Relaxed structures from a DFT study of these cases:
- Al on In's site with added H near the interface of amorphous HfO2 on amorphous In3GaZn2O8
- Al on In's site near the interface of amorphous HfO2 on amorphous In3GaZn2O8

They can include metastable forms and reference structures, such as a clean host or a free molecule. Learned potentials proposed many of the starting structures, and made any amorphous part.

A periodic cell (AlGa10HHf40In29O160Zn20, charge +3), relaxed in r2SCAN:
261
Lattice="11 0 0 0 11 0 0 0 26.6804" pbc="T T T"
O 4.337 5.692 0.35
In 1.724 9.218 0.269
O 5.073 10.965 0.516
Ga 0.841 4.049 0.74
O 3.47 8.22 0.751
In 9.634 1.798 0.949
O 10.524 5.37 0.927
Zn 5.087 1.844 1.039
O 0.401 7.762 1.141
Zn 6.915 7.368 1.433
O 6.984 5.266 1.455
O 7.432 9.61 1.487
O 8.862 7.31 1.609
In 9.634 9.36 1.81
O 0.574 2.579 1.908
O 0.723 10.176 1.935
In 1.889 0.92 1.971
O 1.937 4.992 2.024
In 4.872 9.467 1.966
In 3.668 6.462 2.134
Zn 7.235 0.389 2.239
In 8.879 5.24 2.332
O 3.569 2.142 2.357
Ga 0.736 6.421 2.403
O 9.246 0.375 2.492
O 6.375 2.226 2.548
Zn 5.902 4.083 2.481
O 9.125 3.175 2.769
O 5.4 7.571 2.789
O 3.158 10.395 2.958
Zn 3.013 3.739 3.286
O 2.122 7.278 3.332
O 4.58 4.979 3.528
O 5.83 10.665 3.545
Zn 4.332 0.884 3.739
O 10.535 5.853 3.684
In 1.595 9.208 3.73
In 10.972 3.407 3.941
O 10.312 9.065 3.933
Zn 7.743 2.379 3.955
O 0.686 1.296 4.247
O 7.924 5.621 4.245
In 9.996 0.108 4.528
In 5.829 6.556 4.663
In 9.296 7.351 4.697
O 1.871 3.768 4.864
O 8.061 0.665 4.968
O 7.338 8.06 4.964
In 6.69 9.926 5.316
O 3.577 1.419 5.387
O 7.104 3.071 5.68
O 9.823 3.671 5.663
O 3.919 6.883 5.743
Ga 8.122 4.633 5.838
O 1.922 9.181 5.807
In 1.603 1.445 6.14
In 2.68 5.222 6.116
O 6.359 5.461 6.366
O 4.791 9.719 6.377
O 10.773 0.106 6.564
O 9.998 7.938 6.591
Ga 3.444 8.441 6.565
Ga 4.301 0.466 6.777
Zn 5.518 3.587 6.84
Zn 0.371 9.245 6.948
In 7.697 1.421 6.959
O 7.524 10.342 7.207
O 1.03 5.546 7.322
O 5.615 1.579 7.376
O 3.826 4.225 7.51
O 8.829 5.35 7.483
In 10.588 4.009 7.645
O 2.757 0.469 7.77
O 0.884 2.346 7.949
Ga 9.265 7.07 7.975
O 9.134 2.312 8.137
Zn 6.614 6.013 8.149
O 2.998 8.118 8.414
In 10.452 0.624 8.597
Zn 1.555 6.686 8.73
O 6.381 4.022 8.794
O 7.698 7.574 8.849
O 0.621 9.689 8.932
In 7.057 9.743 9.086
In 2.766 10.089 9.331
Zn 5.451 1.403 9.36
Zn 2.151 2.116 9.374
O 10.599 7.054 9.375
In 4.363 4.499 9.535
O 4.945 10.479 9.558
O 7.298 1.11 9.679
In 8.069 3.38 9.723
O 5.461 6.35 9.724
O 9.121 10.058 9.748
O 10.083 4.295 9.796
O 4.019 2.502 9.886
O 2.635 5.895 10.207
Ga 10.454 8.812 10.186
O 10.538 1.087 10.629
In 3.993 7.425 10.591
O 2.305 0.574 10.737
Ga 9.86 5.944 10.831
In 7.09 7.128 11.073
O 6.514 9.099 11.078
In 8.54 0.609 11.245
O 1.694 3.132 11.16
O 8.088 5.354 11.227
O 3.4 9.184 11.333
O 9.282 7.825 11.415
H 1.81 8.97 11.395
In 10.657 3.044 11.547
Ga 5.051 10.202 11.522
O 0.876 8.695 11.626
O 8.524 2.723 11.703
In 3.557 2.031 11.928
O 4.035 4.201 12.005
Zn 0.909 0.394 12.074
In 2.046 4.998 12.065
O 5.391 0.945 12.223
O 10.884 5.264 12.21
O 5.261 6.857 12.415
Zn 8.107 4.211 12.919
O 8.094 10.69 13.019
O 10.791 1.639 13.182
Ga 5.029 5.182 13.172
In 9.077 8.833 13.272
O 2.063 6.678 13.431
Al 1.067 8.254 13.421
O 2.504 1.003 13.514
O 5.056 9.852 13.536
O 0.172 9.968 13.593
O 6.411 4.159 13.737
O 1.318 3.985 13.942
Zn 5.753 8.061 13.937
O 10.577 7.498 13.999
O 7.61 7.608 13.979
Hf 6.241 0.425 14.214
O 9.317 4.431 14.402
Hf 0.015 5.571 14.425
Zn 3.297 10.367 14.354
Zn 9.605 0.907 14.585
Hf 1.209 2.188 14.664
O 2.158 8.756 14.751
O 4.264 5.314 14.879
O 5.142 1.944 15.035
O 0.107 10.496 14.992
O 7.954 0.449 15.376
Hf 3.071 6.928 15.37
Zn 8.215 6.704 15.563
O 4.807 7.977 15.627
Hf 5.795 3.907 15.728
O 10.509 2.286 15.751
O 1.467 5.839 15.96
O 5.633 10.7 16.054
O 2.454 2.478 16.217
O 9.941 5.914 16.244
O 2.861 10.853 16.219
O 7.47 2.816 16.314
O 6.859 5.476 16.363
Hf 9.266 3.817 16.46
Hf 1.332 9.579 16.748
Hf 4.259 1.226 16.826
O 7.596 7.961 16.996
Hf 5.746 8.92 17.174
Hf 7.766 0.943 17.327
O 4.672 3.394 17.305
O 2.44 7.908 17.28
O 10.732 8.249 17.377
O 0.084 4.097 17.623
O 9.467 10.69 17.617
Hf 0.547 6.372 17.739
Hf 1.97 3.322 17.948
O 5.905 1.264 18.249
O 9.194 2.09 18.23
O 8.572 4.64 18.185
Hf 7.026 6.012 18.348
Hf 8.97 8.817 18.33
O 5.248 7.382 18.391
O 4.431 9.909 18.473
O 7.175 10.046 18.454
O 1.241 10.615 18.452
O 3.329 1.879 18.653
O 2.135 5.181 18.736
O 0.862 2.089 19.11
Hf 10.445 0.543 19.236
O 5.934 4.814 19.348
Hf 5.216 2.988 19.434
Hf 3.579 8.147 19.416
Hf 9.985 3.668 19.473
O 10.614 5.844 19.53
O 8.297 7.192 19.471
O 1.444 7.693 19.727
O 9.972 9.485 19.973
Hf 5.859 10.688 20.018
Hf 2.468 0.658 20.085
O 6.804 2.403 20.47
O 4.483 1.016 20.701
O 9.781 1.924 20.699
O 8.647 4.504 20.728
Hf 1.488 5.766 20.683
O 3.586 6.562 20.668
O 2.672 9.693 20.729
O 5.029 9.017 20.869
O 0.599 0.163 20.994
O 0.454 3.962 21.027
O 4.267 3.662 21.131
Hf 9.239 6.348 21.17
Hf 0.66 9.055 21.202
O 7.29 10.616 21.356
O 2.267 1.898 21.706
O 0.066 6.963 21.88
Hf 7.447 3.44 21.993
Hf 0.282 2.11 22.093
O 7.976 7.613 22.094
Hf 4.381 5.466 22.224
O 6.392 5.168 22.398
O 2.233 5.612 22.555
Hf 3.878 9.099 22.604
Hf 4.123 2.12 22.652
Hf 8.166 9.525 22.682
O 1.935 8.538 22.817
O 10.183 9.383 22.791
O 8.847 5.372 23.088
O 4.182 10.997 23.106
O 6.163 2.319 23.241
O 8.868 2.598 23.269
O 4.792 7.341 23.266
O 4.015 4.023 23.621
O 0.579 0.646 23.721
O 0.421 3.223 23.807
Hf 7.236 6.569 23.818
Hf 1.341 6.845 23.859
O 7.251 8.629 24.283
O 8.596 10.911 24.269
Hf 9.714 4.18 24.539
O 3.197 1.799 24.55
Hf 7.494 1.692 24.699
Hf 10.488 10.222 24.699
O 6.12 0.164 24.928
O 10.915 5.881 24.915
O 3.728 9.161 24.861
O 5.737 5.766 25.011
O 2.794 6.277 25.071
O 0.574 8.475 25.247
Hf 4.116 0.085 25.259
Hf 1.165 1.868 25.265
O 8.043 3.491 25.499
O 8.383 6.249 25.516
Hf 3.87 4.276 25.598
Hf 4.475 7.35 25.617
Hf 7.269 9.864 26.092
O 10.841 0.535 26.207
O 10.597 3.101 26.195
O 9.281 9.123 26.227
O 5.322 3.097 26.304
O 2.174 3.476 26.282
Zn 6.767 4.676 26.318
Hf 10.02 7.089 26.362
O 2.382 0.274 26.511
O 6.03 8.261 26.583
O 7.907 0.943 26.672

A periodic cell (AlGa10HHf40In29O160Zn20, charge +3), relaxed in r2SCAN:
261
Lattice="11 0 0 0 11 0 0 0 26.6804" pbc="T T T"
In 1.725 9.224 0.267
O 4.339 5.705 0.352
O 5.078 10.979 0.509
Ga 0.838 4.063 0.742
O 3.472 8.228 0.744
O 10.518 5.381 0.931
In 9.631 1.813 0.951
Zn 5.09 1.855 1.044
O 0.4 7.773 1.143
O 6.989 5.274 1.45
Zn 6.909 7.37 1.427
O 7.424 9.63 1.483
O 8.855 7.32 1.595
In 9.616 9.371 1.806
O 0.568 2.592 1.905
O 0.703 10.198 1.911
In 1.884 0.939 1.95
O 1.936 5.011 2.017
In 4.876 9.477 1.956
In 3.663 6.476 2.138
Zn 7.229 0.408 2.249
O 3.565 2.157 2.346
In 8.875 5.258 2.344
Ga 0.731 6.431 2.407
O 9.235 0.391 2.488
O 6.379 2.244 2.546
Zn 5.896 4.097 2.468
O 9.122 3.192 2.773
O 5.4 7.582 2.78
O 3.148 10.408 2.918
Zn 3.012 3.751 3.281
O 2.113 7.299 3.326
O 4.582 4.99 3.522
O 5.815 10.682 3.535
Zn 4.308 0.887 3.727
O 10.524 5.877 3.688
In 1.564 9.233 3.681
O 10.285 9.078 3.92
Zn 7.733 2.422 3.967
In 10.964 3.415 3.951
O 0.67 1.306 4.24
O 7.915 5.632 4.264
In 9.973 0.121 4.519
In 5.828 6.568 4.661
In 9.287 7.367 4.712
O 1.862 3.802 4.84
O 7.33 8.084 4.941
O 8.038 0.694 4.963
In 6.678 9.944 5.305
O 3.551 1.439 5.37
O 7.091 3.112 5.697
O 9.809 3.674 5.668
O 3.896 6.907 5.676
O 1.892 9.278 5.738
Ga 8.12 4.667 5.874
In 1.577 1.402 6.135
In 2.662 5.251 6.099
O 4.771 9.749 6.34
O 6.356 5.523 6.403
O 10.742 0.102 6.543
Ga 3.402 8.477 6.466
O 9.974 7.943 6.611
Ga 4.3 0.498 6.749
Zn 5.519 3.634 6.852
Zn 0.37 9.234 6.935
In 7.683 1.44 6.954
O 7.498 10.359 7.204
O 1.023 5.545 7.322
O 5.602 1.612 7.376
O 3.822 4.268 7.493
O 8.85 5.349 7.507
In 10.594 4.005 7.65
O 2.777 0.49 7.775
O 0.871 2.321 7.943
Ga 9.259 7.069 8.009
O 9.114 2.319 8.144
Zn 6.482 6.087 8.202
O 2.884 8.148 8.247
In 10.421 0.603 8.574
Zn 1.564 6.727 8.702
O 6.351 4.107 8.826
O 7.656 7.566 8.852
O 0.606 9.708 8.894
In 7.054 9.736 9.082
Zn 5.428 1.408 9.349
Zn 2.183 2.034 9.328
In 2.776 10.008 9.255
O 10.602 7.068 9.402
In 4.313 4.55 9.52
O 4.95 10.473 9.587
O 7.276 1.117 9.678
In 8.047 3.404 9.719
O 9.115 10.031 9.75
O 10.077 4.285 9.805
O 5.316 6.457 9.848
O 4.018 2.533 9.884
O 2.552 5.858 10.202
Ga 10.513 8.841 10.242
O 10.528 1.048 10.603
O 2.369 0.494 10.703
Ga 9.845 5.935 10.841
In 7.07 7.136 11.038
O 6.584 9.138 11.126
In 8.519 0.58 11.232
O 1.691 3.05 11.158
O 8.062 5.344 11.231
In 3.845 7.145 11.187
O 3.474 9.146 11.333
O 9.267 7.799 11.421
In 10.645 2.974 11.512
Ga 5.149 10.252 11.52
H 2.522 9.294 11.592
O 8.518 2.701 11.693
O 0.854 9.027 11.666
In 3.537 1.996 11.903
Zn 0.876 0.226 11.968
O 4.019 4.238 12.015
In 1.981 4.91 12.059
O 5.412 0.977 12.248
O 10.85 5.196 12.217
O 5.404 6.803 12.581
Zn 8.061 4.174 12.902
O 8.127 10.716 13.049
O 10.838 1.543 13.141
O 2.367 6.831 13.095
Ga 5.033 5.1 13.253
Al 1.111 8.283 13.312
In 9.15 8.827 13.268
O 2.525 0.961 13.507
O 5.086 9.851 13.527
O 6.397 4.056 13.794
O 0.073 9.921 13.767
O 1.318 3.976 13.943
O 10.696 7.392 13.874
Zn 5.859 8.109 14.02
O 7.699 7.676 14.082
Hf 6.261 0.437 14.24
O 9.232 4.404 14.419
Hf 10.936 5.499 14.409
Zn 3.322 10.36 14.364
Zn 9.606 0.872 14.537
Hf 1.207 2.148 14.629
O 2.17 8.74 14.693
O 4.25 5.29 14.929
O 5.137 1.921 15.091
O 0.098 10.472 15.15
Hf 3.104 6.969 15.341
O 7.966 0.481 15.399
Zn 8.221 6.686 15.617
O 10.498 2.294 15.689
O 4.835 7.978 15.655
Hf 5.774 3.887 15.796
O 1.452 5.901 15.828
O 5.666 10.672 16.064
O 2.432 2.388 16.21
O 9.938 5.888 16.235
O 2.902 10.775 16.236
O 7.441 2.816 16.384
O 6.838 5.474 16.388
Hf 9.257 3.781 16.471
Hf 1.33 9.563 16.764
Hf 4.258 1.167 16.853
O 7.609 7.94 17.047
O 2.442 7.865 17.243
Hf 5.772 8.915 17.214
O 4.589 3.391 17.338
Hf 7.776 0.932 17.351
O 10.739 8.219 17.395
O 0.126 4.09 17.579
Hf 0.579 6.339 17.685
O 9.466 10.682 17.652
Hf 2.02 3.299 17.927
O 9.232 2.1 18.203
O 8.604 4.65 18.187
O 5.908 1.254 18.263
Hf 7.044 6.006 18.369
O 5.265 7.378 18.422
Hf 8.995 8.803 18.36
O 4.444 9.913 18.487
O 7.186 10.038 18.483
O 1.247 10.609 18.46
O 3.333 1.834 18.663
O 2.153 5.181 18.698
O 0.881 2.103 19.107
Hf 10.466 0.549 19.24
O 5.95 4.786 19.338
Hf 3.607 8.151 19.446
Hf 5.215 2.971 19.451
Hf 10.03 3.678 19.46
O 10.65 5.851 19.506
O 8.312 7.184 19.498
O 1.49 7.71 19.744
O 9.99 9.479 19.995
Hf 5.875 10.697 20.041
Hf 2.476 0.66 20.116
O 6.818 2.391 20.469
O 4.495 1.025 20.719
O 9.797 1.937 20.686
O 8.676 4.498 20.718
Hf 1.516 5.772 20.661
O 3.615 6.543 20.66
O 2.691 9.705 20.755
O 5.043 9.02 20.885
O 0.605 0.171 21.003
O 0.473 3.974 21.024
O 4.274 3.665 21.138
Hf 9.266 6.341 21.172
Hf 0.679 9.056 21.214
O 7.307 10.621 21.372
O 2.273 1.909 21.722
O 0.09 6.966 21.87
Hf 7.47 3.442 21.983
Hf 0.283 2.122 22.099
O 8.003 7.607 22.1
Hf 4.395 5.471 22.237
O 6.407 5.169 22.39
O 2.245 5.619 22.544
Hf 3.888 9.111 22.626
Hf 4.133 2.132 22.665
Hf 8.187 9.519 22.686
O 1.95 8.541 22.832
O 10.204 9.38 22.802
O 4.186 0.012 23.115
O 8.861 5.368 23.08
O 6.179 2.328 23.234
O 8.892 2.597 23.258
O 4.802 7.345 23.267
O 4.026 4.031 23.629
O 0.585 0.658 23.722
O 0.434 3.238 23.809
Hf 7.249 6.569 23.816
Hf 1.349 6.842 23.854
O 7.261 8.631 24.28
O 8.609 10.911 24.264
Hf 9.721 4.191 24.541
O 3.208 1.815 24.562
Hf 7.51 1.692 24.687
Hf 10.499 10.229 24.705
O 6.129 0.173 24.921
O 10.926 5.887 24.918
O 3.744 9.17 24.862
O 5.747 5.773 25.011
O 2.804 6.279 25.064
O 0.579 8.479 25.249
Hf 4.123 0.097 25.265
Hf 1.169 1.88 25.266
O 8.043 3.497 25.481
O 8.397 6.246 25.505
Hf 3.869 4.285 25.607
Hf 4.483 7.354 25.619
Hf 7.274 9.876 26.089
O 10.843 0.552 26.206
O 10.597 3.113 26.193
O 9.285 9.133 26.226
O 5.324 3.114 26.316
O 2.173 3.485 26.288
Zn 6.773 4.675 26.315
Hf 10.025 7.097 26.364
O 2.382 0.279 26.503
O 6.035 8.272 26.578
O 7.914 0.955 26.66

A periodic cell (AlGa10HHf40In29O160Zn20, charge +3), relaxed in r2SCAN:
261
Lattice="11 0 0 0 11 0 0 0 26.6804" pbc="T T T"
In 1.731 9.228 0.282
O 4.352 5.718 0.352
O 5.085 10.991 0.523
Ga 0.833 4.069 0.748
O 3.485 8.238 0.742
O 10.508 5.377 0.925
In 9.631 1.818 0.961
Zn 5.09 1.863 1.083
O 0.414 7.763 1.143
O 6.996 5.28 1.443
Zn 6.91 7.37 1.436
O 7.42 9.645 1.49
O 8.857 7.327 1.585
In 9.614 9.375 1.811
O 0.575 2.593 1.91
O 0.698 10.195 1.913
In 1.88 0.937 1.971
O 1.942 5.029 1.995
In 4.873 9.489 1.97
In 3.664 6.489 2.137
Zn 7.226 0.41 2.287
In 8.879 5.256 2.348
O 3.568 2.146 2.383
Ga 0.735 6.433 2.42
O 9.233 0.392 2.491
O 6.409 2.26 2.537
Zn 5.918 4.11 2.49
O 9.132 3.19 2.766
O 5.399 7.593 2.779
O 3.135 10.399 2.928
Zn 3.018 3.768 3.267
O 2.116 7.307 3.33
O 4.586 5.005 3.511
O 5.794 10.695 3.548
O 10.512 5.891 3.685
In 1.55 9.232 3.7
Zn 4.265 0.868 3.786
O 10.274 9.072 3.915
Zn 7.746 2.433 3.978
In 10.972 3.387 3.964
O 0.665 1.28 4.254
O 7.894 5.629 4.253
In 9.95 0.11 4.525
In 5.799 6.582 4.671
In 9.267 7.363 4.704
O 1.857 3.855 4.794
O 7.314 8.089 4.931
O 8.019 0.695 4.96
In 6.655 9.945 5.313
O 3.509 1.372 5.436
O 9.774 3.653 5.641
O 7.051 3.109 5.692
O 3.864 6.918 5.691
O 1.879 9.303 5.755
Ga 8.085 4.661 5.864
In 2.634 5.252 6.108
In 1.548 1.248 6.176
O 6.329 5.523 6.392
O 4.766 9.721 6.367
O 10.704 0.043 6.542
Ga 3.376 8.479 6.511
O 9.958 7.921 6.601
Ga 4.27 0.448 6.835
Zn 5.482 3.628 6.868
In 7.638 1.442 6.957
Zn 0.367 9.188 6.97
O 7.475 10.363 7.202
O 0.986 5.521 7.326
O 5.564 1.611 7.381
O 3.795 4.288 7.508
O 8.829 5.318 7.487
In 10.569 3.965 7.625
O 2.742 0.391 7.851
O 0.846 2.276 7.922
Ga 9.223 7.037 7.98
O 9.102 2.305 8.112
Zn 6.431 6.076 8.198
O 2.828 8.141 8.274
In 10.369 0.573 8.56
Zn 1.527 6.703 8.707
O 6.315 4.118 8.817
O 7.62 7.543 8.818
O 0.545 9.681 8.911
In 6.98 9.669 9.045
Zn 2.174 2.008 9.293
Zn 5.394 1.396 9.363
O 10.546 7.041 9.386
In 2.72 9.942 9.43
In 4.285 4.565 9.541
O 4.966 10.461 9.542
O 7.254 1.231 9.664
In 8.005 3.379 9.71
O 9.022 10.017 9.709
O 10.04 4.254 9.782
O 3.991 2.539 9.874
O 5.287 6.472 9.855
O 2.553 5.894 10.207
Ga 10.396 8.815 10.207
O 10.458 1.009 10.581
O 2.306 0.552 10.713
Ga 9.779 5.896 10.8
In 7.029 7.12 11.035
O 1.663 3.081 11.131
O 6.603 9.148 11.136
In 8.437 0.554 11.195
O 8 5.295 11.195
In 3.818 7.262 11.167
O 9.169 7.728 11.402
O 3.47 9.215 11.409
In 10.63 2.93 11.454
Ga 5.093 10.183 11.506
O 8.516 2.675 11.713
O 0.567 9.072 11.686
Zn 0.813 0.144 11.9
In 3.516 1.985 11.887
O 3.995 4.217 12.019
In 1.97 4.925 12.016
O 5.393 0.928 12.234
O 10.808 5.19 12.183
O 5.389 6.807 12.596
Zn 7.997 4.145 12.866
O 8.172 10.723 13.05
O 10.87 1.527 13.102
O 2.356 6.828 13.062
Ga 4.995 5.107 13.242
Al 1.161 8.32 13.22
In 9.214 8.82 13.219
O 2.576 1.014 13.546
O 5.146 9.847 13.601
O 6.354 4.056 13.799
O 0.074 9.954 13.832
O 1.297 3.97 13.943
O 10.773 7.404 13.873
Zn 5.933 8.111 13.999
O 7.769 7.699 14.102
Hf 6.271 0.438 14.22
Hf 10.866 5.48 14.29
Zn 3.344 10.394 14.306
Zn 9.575 0.874 14.43
O 9.152 4.465 14.396
Hf 1.185 2.104 14.612
O 2.221 8.789 14.601
O 4.219 5.302 14.931
O 5.145 1.918 15.104
O 0.18 10.563 15.185
Hf 3.17 7.079 15.276
O 7.983 0.501 15.384
H 1.983 4.819 15.47
O 10.447 2.319 15.635
Zn 8.26 6.691 15.624
O 4.884 7.979 15.657
Hf 5.772 3.895 15.796
O 1.599 5.67 15.767
O 5.726 10.7 16.117
O 2.392 2.421 16.212
O 10.035 5.896 16.189
O 2.942 10.752 16.244
O 7.441 2.83 16.395
O 6.86 5.479 16.378
Hf 9.258 3.787 16.45
Hf 1.323 9.585 16.745
Hf 4.282 1.159 16.853
O 2.315 7.768 17.061
O 7.629 7.933 17.063
Hf 5.806 8.934 17.233
Hf 7.784 0.929 17.331
O 4.576 3.388 17.339
O 10.736 8.209 17.411
O 0.149 4.085 17.575
Hf 0.581 6.315 17.69
O 9.469 10.682 17.664
Hf 2.046 3.282 17.96
O 9.244 2.108 18.195
O 8.65 4.683 18.165
O 5.923 1.258 18.281
Hf 7.068 6.011 18.363
O 5.287 7.385 18.436
Hf 9.014 8.801 18.378
O 4.466 9.903 18.515
O 7.199 10.035 18.503
O 1.251 10.603 18.458
O 3.35 1.812 18.668
O 2.171 5.184 18.688
O 0.893 2.095 19.121
Hf 10.474 0.549 19.246
O 5.982 4.772 19.314
Hf 10.046 3.678 19.447
Hf 5.229 2.973 19.46
O 10.69 5.896 19.478
O 8.324 7.182 19.511
Hf 3.713 8.168 19.556
O 1.586 7.736 19.751
O 10.014 9.476 20.008
Hf 2.489 0.666 20.136
Hf 5.907 10.733 20.055
O 6.833 2.38 20.474
O 4.507 1.034 20.736
O 9.809 1.95 20.684
O 8.691 4.509 20.696
Hf 1.558 5.787 20.659
O 3.67 6.509 20.68
O 2.725 9.733 20.805
O 5.079 9.031 20.932
O 0.615 0.176 21.01
O 0.486 3.997 21.003
O 4.303 3.673 21.153
Hf 9.289 6.346 21.178
Hf 0.71 9.064 21.222
O 7.338 10.633 21.377
O 2.283 1.925 21.73
O 0.122 6.978 21.848
Hf 7.496 3.445 21.98
Hf 0.291 2.137 22.108
O 8.028 7.606 22.103
Hf 4.42 5.472 22.283
O 6.433 5.171 22.394
O 2.26 5.623 22.547
Hf 4.148 2.141 22.681
Hf 3.9 9.136 22.681
Hf 8.215 9.518 22.687
O 10.231 9.375 22.807
O 1.968 8.547 22.851
O 4.204 0.037 23.138
O 8.888 5.367 23.067
O 6.198 2.335 23.229
O 8.917 2.602 23.252
O 4.816 7.359 23.286
O 4.035 4.027 23.65
O 0.591 0.671 23.721
O 0.447 3.253 23.81
Hf 7.272 6.572 23.826
Hf 1.363 6.844 23.864
O 7.286 8.633 24.279
O 8.63 10.912 24.254
O 3.213 1.825 24.577
Hf 9.729 4.202 24.552
Hf 7.531 1.687 24.681
Hf 10.516 10.233 24.713
O 6.143 0.177 24.927
O 10.942 5.89 24.924
O 3.764 9.189 24.877
O 5.761 5.774 25.008
O 2.819 6.284 25.064
Hf 4.136 0.119 25.294
Hf 1.174 1.885 25.274
O 0.594 8.483 25.256
O 8.039 3.502 25.464
O 8.422 6.233 25.493
Hf 3.867 4.288 25.628
Hf 4.502 7.359 25.628
Hf 7.288 9.884 26.097
O 10.854 0.553 26.209
O 10.596 3.111 26.194
O 9.295 9.139 26.228
O 5.311 3.115 26.34
O 2.17 3.491 26.296
Zn 6.767 4.659 26.321
Hf 10.037 7.101 26.373
O 2.389 0.287 26.517
O 7.937 0.957 26.643
O 6.057 8.271 26.571
